Relaxed point defects in Hf5CN4 (R-3m)

Each is one defect in a periodic cell, named by the atoms that it adds and removes. Nearby atoms may have rearranged, and its site needn't be the most stable one. Unless it was free, the lattice is the bulk crystal's, which may come from another functional.

One interstitial C atom (C8Hf35N28), relaxed in r2SCAN with the lattice free:
71
Lattice="-8.1123 -2.8102 0 14.6021 -2.8102 0 24.3368 -4.6836 13.0959" pbc="T T T"
Hf -4.881 -2.816 0.021
Hf 4.869 -2.813 0.004
Hf 8.118 -2.798 0.021
Hf 11.369 -2.824 0.021
Hf 6.487 -5.475 0.07
Hf -1.747 -2.89 0.07
Hf 1.753 -2.883 0.07
C 0.001 -1.876 1.341
N 4.863 -4.668 1.358
N 8.127 -4.658 1.356
N 11.327 -4.689 1.356
N 3.265 -1.88 1.358
N 6.478 -1.89 1.358
N 9.754 -1.902 1.356
Hf 3.259 -3.751 2.646
Hf 19.463 -3.76 2.646
Hf 6.486 -3.738 2.646
Hf 9.736 -3.749 2.643
Hf 12.992 -3.763 2.658
Hf 16.209 -3.752 2.658
Hf 0.008 -3.733 2.658
N 6.497 -5.601 3.916
N 9.75 -5.612 3.917
N 12.96 -5.629 3.916
N 16.242 -5.638 3.916
N 4.869 -2.813 3.921
N 8.116 -2.83 3.917
N 11.342 -2.806 3.917
Hf 16.219 -7.492 5.31
Hf 4.872 -4.691 5.292
Hf 8.114 -4.695 5.31
Hf 11.366 -4.682 5.31
Hf 14.603 -4.686 5.292
Hf 17.842 -4.686 5.292
Hf 21.096 -4.68 5.292
C 14.603 -6.565 6.585
C 17.848 -6.563 6.588
C 21.097 -6.558 6.588
C 9.736 -3.749 6.587
C 12.976 -3.747 6.585
C 16.231 -3.746 6.585
C 19.468 -3.747 6.588
Hf 19.471 -5.623 7.849
Hf 9.736 -5.615 7.894
Hf 12.997 -5.624 7.86
Hf 16.219 -5.609 7.86
Hf 22.722 -5.627 7.894
Hf 25.954 -5.627 7.894
Hf 14.595 -2.826 7.86
N 19.47 -7.49 9.246
N 14.603 -4.686 9.232
N 17.854 -4.689 9.246
N 21.088 -4.69 9.246
N 22.748 -7.472 9.291
N 25.923 -7.481 9.291
N 24.343 -4.726 9.291
Hf 21.081 -6.576 10.499
Hf 27.594 -6.571 10.504
Hf 30.813 -6.563 10.504
Hf 34.093 -6.562 10.499
Hf 14.608 -6.544 10.504
Hf 17.84 -6.541 10.499
Hf 24.338 -6.56 10.743
N 24.341 -8.632 11.724
N 22.542 -5.526 11.724
N 26.132 -5.52 11.724
N 27.589 -8.455 11.798
N 30.844 -8.417 11.798
N 19.471 -5.623 11.809
N 29.184 -5.617 11.798
N 24.338 -6.56 12.981
